Relaxed structures: P63/mmc Zn(0001) on Fd-3m C(111)

12 cells of Zn(0001) on 13 of C(111), with [1-100] along [3-41]; the film is strained by −0.3% and −0.3% in the plane and +1.1% along its normal. The learned potential PET-MAD placed the film on the substrate, for up to three pairs of terminations. DFT then relaxed up to 6 Å on each side of the interface, with the rest of the substrate held and the rest of the film rigid, and the same atoms of each slab alone.

The interface (C182H13Zn60), relaxed in r2SCAN+rVV10:
255
Lattice="-2.5165 8.7173 0 -6.2911 -6.5379 0 0 0 38.4" pbc="T T F"
H -6.29 -3.632 6.634
H -3.773 -3.632 6.634
H -7.548 -1.453 6.634
H -5.031 -1.453 6.634
H -2.515 -1.453 6.634
H -6.29 0.726 6.634
H -3.773 0.726 6.634
H -1.257 0.726 6.634
H -7.548 2.905 6.634
H -5.031 2.905 6.634
H -2.515 2.905 6.634
H -3.773 5.085 6.634
H -2.515 7.264 6.634
C -6.291 -3.633 7.734
C -3.774 -3.633 7.734
C -7.549 -1.453 7.734
C -5.032 -1.453 7.734
C -2.516 -1.453 7.734
C -6.291 0.726 7.734
C -3.774 0.726 7.734
C -1.258 0.726 7.734
C -7.549 2.905 7.734
C -5.032 2.905 7.734
C -2.516 2.905 7.734
C -3.774 5.085 7.734
C -2.516 7.264 7.734
C -6.291 -5.086 8.218
C -5.032 -2.906 8.218
C -6.291 -0.727 8.218
C -3.774 -0.727 8.218
C -1.258 -0.727 8.218
C -7.549 1.452 8.218
C -5.032 1.452 8.218
C -2.516 1.452 8.218
C -6.29 3.632 8.218
C -3.774 3.632 8.218
C -1.258 3.632 8.218
C -5.032 5.811 8.218
C -2.516 5.811 8.218
C -6.291 -5.085 9.76
C -5.033 -2.906 9.76
C -6.291 -0.727 9.76
C -3.775 -0.727 9.76
C -1.258 -0.727 9.76
C -7.549 1.453 9.76
C -5.033 1.453 9.76
C -2.516 1.453 9.76
C -6.291 3.632 9.76
C -3.775 3.632 9.76
C -1.258 3.632 9.76
C -5.033 5.811 9.76
C -2.516 5.811 9.76
C -5.033 -4.359 10.272
C -6.291 -2.18 10.272
C -3.774 -2.18 10.272
C -7.549 0 10.272
C -5.033 0 10.272
C -2.516 0 10.272
C 0 -0.001 10.272
C -6.291 2.179 10.272
C -3.774 2.179 10.272
C -1.258 2.179 10.272
C -5.033 4.358 10.272
C -2.516 4.358 10.272
C -3.774 6.538 10.272
C -5.033 -4.359 11.81
C -6.291 -2.179 11.81
C -3.775 -2.179 11.81
C -7.549 0 11.81
C -5.033 0 11.81
C -2.517 0 11.81
C 0 0 11.81
C -6.291 2.179 11.81
C -3.775 2.179 11.81
C -1.258 2.179 11.81
C -5.033 4.359 11.81
C -2.517 4.359 11.81
C -3.775 6.538 11.81
C -6.291 -3.632 12.324
C -3.775 -3.632 12.324
C -7.549 -1.453 12.324
C -5.033 -1.453 12.324
C -2.517 -1.453 12.324
C -6.291 0.726 12.324
C -3.775 0.726 12.324
C -1.258 0.726 12.324
C -7.549 2.906 12.324
C -5.033 2.906 12.324
C -2.517 2.906 12.324
C -3.775 5.085 12.324
C -2.517 7.264 12.324
C -6.291 -3.632 13.865
C -3.775 -3.632 13.865
C -7.549 -1.453 13.865
C -5.033 -1.453 13.865
C -2.517 -1.453 13.865
C -6.291 0.726 13.865
C -3.775 0.726 13.865
C -1.258 0.726 13.865
C -7.549 2.906 13.865
C -5.033 2.906 13.865
C -2.517 2.906 13.865
C -3.775 5.085 13.865
C -2.517 7.264 13.865
C -6.291 -5.085 14.378
C -5.033 -2.906 14.378
C -6.291 -0.726 14.378
C -3.775 -0.726 14.378
C -1.258 -0.726 14.378
C -7.549 1.453 14.378
C -5.033 1.453 14.378
C -2.517 1.453 14.378
C -6.291 3.632 14.378
C -3.775 3.632 14.378
C -1.258 3.632 14.378
C -5.033 5.812 14.378
C -2.517 5.812 14.378
C -6.291 -5.085 15.919
C -5.033 -2.906 15.919
C -6.291 -0.726 15.919
C -3.775 -0.726 15.919
C -1.258 -0.726 15.919
C -7.549 1.453 15.919
C -5.033 1.453 15.919
C -2.517 1.453 15.919
C -6.291 3.632 15.919
C -3.775 3.632 15.919
C -1.258 3.632 15.919
C -5.033 5.812 15.919
C -2.517 5.812 15.919
C -5.033 -4.359 16.433
C -6.291 -2.179 16.433
C -3.775 -2.179 16.433
C -7.549 0 16.433
C -5.033 0 16.433
C -2.517 0 16.433
C 0 0 16.433
C -6.291 2.179 16.433
C -3.775 2.179 16.433
C -1.258 2.179 16.433
C -5.033 4.359 16.433
C -2.517 4.359 16.433
C -3.775 6.538 16.433
C -5.032 -4.357 17.974
C -6.292 -2.179 17.974
C -3.775 -2.18 17.976
C -7.551 0.004 17.979
C -5.035 0 17.98
C -2.519 -0.004 17.983
C -0.002 0.001 17.981
C -6.293 2.184 17.98
C -3.774 2.178 17.984
C -1.261 2.175 17.977
C -5.028 4.361 17.979
C -2.513 4.357 17.981
C -3.773 6.538 17.982
C -6.293 -3.635 18.471
C -3.771 -3.63 18.479
C -5.035 -1.456 18.479
C -2.516 -1.458 18.487
C -7.547 -1.449 18.482
C -6.293 0.733 18.482
C -3.78 0.722 18.491
C -1.263 0.722 18.487
C -7.553 2.912 18.485
C -5.031 2.911 18.482
C -2.512 2.901 18.488
C -3.766 5.086 18.487
C -2.516 7.268 18.488
C -6.297 -3.637 20.038
C -3.768 -3.629 20.051
C -5.035 -1.457 20.054
C -2.514 -1.466 20.069
C -7.544 -1.44 20.06
C -6.298 0.745 20.057
C -3.787 0.716 20.08
C -1.274 0.717 20.069
C -7.56 2.917 20.066
C -5.028 2.917 20.059
C -2.511 2.898 20.071
C -3.758 5.086 20.069
C -2.516 7.274 20.073
C -6.316 -5.077 20.512
C -5.044 -2.913 20.496
C -3.78 -0.752 20.524
C -6.28 -0.714 20.508
C -1.266 -0.734 20.532
C -2.53 1.441 20.53
C -7.557 1.476 20.525
C -5.041 1.462 20.517
C -6.303 3.644 20.515
C -3.756 3.637 20.521
C -1.244 3.646 20.51
C -5.023 5.795 20.523
C -2.497 5.825 20.527
Zn -4.451 -4.196 22.442
Zn -6.538 -2.477 22.419
Zn -5.89 0.018 22.515
Zn -5.232 2.542 22.459
Zn -2.909 3.613 22.526
Zn -3.826 -1.349 22.555
Zn -1.34 -0.815 22.643
Zn -2.994 1.128 22.598
Zn -0.517 1.544 22.589
Zn -7.674 1.781 22.619
Zn -4.701 5.486 22.616
Zn -2.228 5.965 22.629
Zn -4.959 -2.691 24.711
Zn -5.533 -5.24 24.814
Zn -2.449 -1.924 24.817
Zn -6.878 -0.931 24.76
Zn -4.331 -0.118 24.759
Zn -1.765 0.594 24.821
Zn -6.206 1.649 24.784
Zn -3.708 2.398 24.772
Zn -1.191 3.095 24.753
Zn -5.595 4.216 24.75
Zn -3.115 4.909 24.82
Zn -2.438 7.45 24.825
Zn -4.547 -4.142 27.037
Zn -6.434 -2.326 27.037
Zn -3.917 -1.6 27.037
Zn -1.401 -0.873 27.037
Zn -5.805 0.216 27.037
Zn -3.288 0.943 27.037
Zn -0.772 1.669 27.037
Zn -7.692 2.032 27.037
Zn -5.176 2.759 27.037
Zn -2.659 3.485 27.037
Zn -4.547 5.301 27.037
Zn -2.03 6.028 27.037
Zn -5.594 -5.229 29.341
Zn -4.965 -2.687 29.341
Zn -2.449 -1.96 29.341
Zn -6.852 -0.87 29.341
Zn -4.336 -0.144 29.341
Zn -1.819 0.582 29.341
Zn -6.223 1.672 29.341
Zn -3.707 2.399 29.341
Zn -1.19 3.125 29.341
Zn -5.594 4.215 29.341
Zn -3.078 4.941 29.341
Zn -2.449 7.484 29.341
Zn -4.545 -4.137 31.733
Zn -6.432 -2.321 31.733
Zn -3.916 -1.595 31.733
Zn -1.399 -0.868 31.733
Zn -5.803 0.221 31.733
Zn -3.287 0.948 31.733
Zn -0.77 1.674 31.733
Zn -7.691 2.037 31.733
Zn -5.174 2.764 31.733
Zn -2.658 3.49 31.733
Zn -4.545 5.306 31.733
Zn -2.029 6.033 31.733

The slab of Fd-3m C(111) alone (C182H13), relaxed in r2SCAN+rVV10:
195
Lattice="-2.5165 8.7173 0 -6.2911 -6.5379 0 0 0 28" pbc="T T F"
H -6.29 -3.632 7.021
H -3.773 -3.632 7.021
H -7.548 -1.453 7.021
H -5.031 -1.453 7.021
H -2.515 -1.453 7.021
H -6.29 0.726 7.021
H -3.773 0.726 7.021
H -1.257 0.726 7.021
H -7.548 2.905 7.021
H -5.031 2.905 7.021
H -2.515 2.905 7.021
H -3.773 5.085 7.021
H -2.515 7.264 7.021
C -6.291 -3.633 8.121
C -3.774 -3.633 8.121
C -7.549 -1.453 8.121
C -5.032 -1.453 8.121
C -2.516 -1.453 8.121
C -6.291 0.726 8.121
C -3.774 0.726 8.121
C -1.258 0.726 8.121
C -7.549 2.905 8.121
C -5.032 2.905 8.121
C -2.516 2.905 8.121
C -3.774 5.085 8.121
C -2.516 7.264 8.121
C -6.291 -5.086 8.605
C -5.032 -2.906 8.605
C -6.291 -0.727 8.605
C -3.774 -0.727 8.605
C -1.258 -0.727 8.605
C -7.549 1.452 8.605
C -5.032 1.452 8.605
C -2.516 1.452 8.605
C -6.29 3.632 8.605
C -3.774 3.632 8.605
C -1.258 3.632 8.605
C -5.032 5.811 8.605
C -2.516 5.811 8.605
C -6.291 -5.085 10.147
C -5.033 -2.906 10.147
C -6.291 -0.727 10.147
C -3.775 -0.727 10.147
C -1.258 -0.727 10.147
C -7.549 1.453 10.147
C -5.033 1.453 10.147
C -2.516 1.453 10.147
C -6.291 3.632 10.147
C -3.775 3.632 10.147
C -1.258 3.632 10.147
C -5.033 5.811 10.147
C -2.516 5.811 10.147
C -5.033 -4.359 10.66
C -6.291 -2.18 10.66
C -3.774 -2.18 10.66
C -7.549 0 10.66
C -5.033 0 10.66
C -2.516 0 10.66
C 0 -0.001 10.66
C -6.291 2.179 10.66
C -3.774 2.179 10.66
C -1.258 2.179 10.66
C -5.033 4.358 10.66
C -2.516 4.358 10.66
C -3.774 6.538 10.66
C -5.033 -4.359 12.197
C -6.291 -2.179 12.197
C -3.775 -2.179 12.197
C -7.549 0 12.197
C -5.033 0 12.197
C -2.517 0 12.197
C 0 0 12.197
C -6.291 2.179 12.197
C -3.775 2.179 12.197
C -1.258 2.179 12.197
C -5.033 4.359 12.197
C -2.517 4.359 12.197
C -3.775 6.538 12.197
C -6.291 -3.632 12.711
C -3.775 -3.632 12.711
C -7.549 -1.453 12.711
C -5.033 -1.453 12.711
C -2.517 -1.453 12.711
C -6.291 0.726 12.711
C -3.775 0.726 12.711
C -1.258 0.726 12.711
C -7.549 2.906 12.711
C -5.033 2.906 12.711
C -2.517 2.906 12.711
C -3.775 5.085 12.711
C -2.517 7.264 12.711
C -6.291 -3.632 14.252
C -3.775 -3.632 14.252
C -7.549 -1.453 14.252
C -5.033 -1.453 14.252
C -2.517 -1.453 14.252
C -6.291 0.726 14.252
C -3.775 0.726 14.252
C -1.258 0.726 14.252
C -7.549 2.906 14.252
C -5.033 2.906 14.252
C -2.517 2.906 14.252
C -3.775 5.085 14.252
C -2.517 7.264 14.252
C -6.291 -5.085 14.766
C -5.033 -2.906 14.766
C -6.291 -0.726 14.766
C -3.775 -0.726 14.766
C -1.258 -0.726 14.766
C -7.549 1.453 14.766
C -5.033 1.453 14.766
C -2.517 1.453 14.766
C -6.291 3.632 14.766
C -3.775 3.632 14.766
C -1.258 3.632 14.766
C -5.033 5.812 14.766
C -2.517 5.812 14.766
C -6.291 -5.085 16.307
C -5.033 -2.906 16.307
C -6.291 -0.726 16.307
C -3.775 -0.726 16.307
C -1.258 -0.726 16.307
C -7.549 1.453 16.307
C -5.033 1.453 16.307
C -2.517 1.453 16.307
C -6.291 3.632 16.307
C -3.775 3.632 16.307
C -1.258 3.632 16.307
C -5.033 5.812 16.307
C -2.517 5.812 16.307
C -5.033 -4.359 16.82
C -6.291 -2.179 16.82
C -3.775 -2.179 16.82
C -7.549 0 16.82
C -5.033 0 16.82
C -2.517 0 16.82
C 0 0 16.82
C -6.291 2.179 16.82
C -3.775 2.179 16.82
C -1.258 2.179 16.82
C -5.033 4.359 16.82
C -2.517 4.359 16.82
C -3.775 6.538 16.82
C -5.034 -4.356 18.374
C -6.297 -2.182 18.379
C -3.776 -2.179 18.378
C -7.55 -0.002 18.376
C -5.034 0 18.373
C -2.516 0 18.371
C -8.806 2.178 18.376
C -6.291 2.18 18.373
C -3.774 2.18 18.376
C -1.261 2.177 18.379
C -5.034 4.359 18.377
C -2.518 4.359 18.377
C -3.775 6.536 18.378
C -6.293 -3.636 18.861
C -3.777 -3.633 18.859
C -7.553 -1.453 18.863
C -5.037 -1.453 18.855
C -2.517 -1.451 18.857
C -6.291 0.726 18.855
C -3.775 0.724 18.853
C -1.259 0.721 18.857
C -7.547 2.908 18.855
C -5.033 2.905 18.857
C -2.518 2.907 18.862
C -3.776 5.083 18.861
C -2.517 7.262 18.86
C -6.289 -3.632 20.546
C -3.774 -3.631 20.546
C -7.552 -1.452 20.549
C -5.033 -1.452 20.545
C -2.518 -1.45 20.548
C -6.294 0.729 20.547
C -3.775 0.731 20.547
C -1.261 0.729 20.546
C -7.55 2.908 20.545
C -5.034 2.908 20.547
C -2.517 2.91 20.547
C -3.779 5.085 20.547
C -2.52 7.263 20.548
C -6.292 -5.084 20.813
C -5.032 -2.905 20.812
C -6.292 -0.726 20.812
C -3.777 -0.723 20.815
C -1.258 -0.724 20.814
C -7.555 1.455 20.814
C -5.036 1.455 20.817
C -2.517 1.459 20.816
C -6.292 3.635 20.816
C -3.776 3.633 20.815
C -1.256 3.632 20.81
C -5.034 5.814 20.815
C -2.521 5.811 20.813

The strained slab of P63/mmc Zn(0001) alone (Zn60), relaxed in r2SCAN+rVV10:
60
Lattice="-2.5165 8.7173 0 -6.2911 -6.5379 0 0 0 22.4" pbc="T T F"
Zn -4.505 -4.091 6.517
Zn -6.394 -2.277 6.516
Zn -3.877 -1.548 6.518
Zn -1.359 -0.824 6.514
Zn -5.766 0.266 6.522
Zn -3.25 0.992 6.517
Zn -0.731 1.718 6.515
Zn -7.651 2.083 6.517
Zn -5.135 2.809 6.511
Zn -2.618 3.534 6.516
Zn -4.506 5.351 6.515
Zn -1.99 6.076 6.516
Zn -5.551 -5.182 8.897
Zn -4.922 -2.64 8.898
Zn -2.404 -1.912 8.895
Zn -6.811 -0.827 8.902
Zn -4.293 -0.096 8.899
Zn -1.776 0.629 8.896
Zn -6.181 1.722 8.895
Zn -3.665 2.446 8.899
Zn -1.147 3.171 8.898
Zn -5.551 4.264 8.898
Zn -3.036 4.986 8.898
Zn -2.403 7.529 8.898
Zn -4.5 -4.092 11.193
Zn -6.387 -2.276 11.193
Zn -3.871 -1.55 11.193
Zn -1.355 -0.823 11.193
Zn -5.758 0.266 11.193
Zn -3.242 0.993 11.193
Zn -0.725 1.719 11.193
Zn -7.646 2.082 11.193
Zn -5.129 2.809 11.193
Zn -2.613 3.535 11.193
Zn -4.5 5.351 11.193
Zn -1.984 6.078 11.193
Zn -5.548 -5.179 13.497
Zn -4.919 -2.637 13.497
Zn -2.402 -1.91 13.497
Zn -6.806 -0.82 13.497
Zn -4.289 -0.094 13.497
Zn -1.773 0.632 13.497
Zn -6.177 1.722 13.497
Zn -3.66 2.449 13.497
Zn -1.144 3.175 13.497
Zn -5.548 4.265 13.497
Zn -3.031 4.991 13.497
Zn -2.402 7.534 13.497
Zn -4.499 -4.087 15.889
Zn -6.386 -2.271 15.889
Zn -3.869 -1.545 15.889
Zn -1.353 -0.818 15.889
Zn -5.757 0.271 15.889
Zn -3.24 0.998 15.889
Zn -0.724 1.724 15.889
Zn -7.644 2.087 15.889
Zn -5.128 2.814 15.889
Zn -2.611 3.54 15.889
Zn -4.499 5.356 15.889
Zn -1.982 6.083 15.889
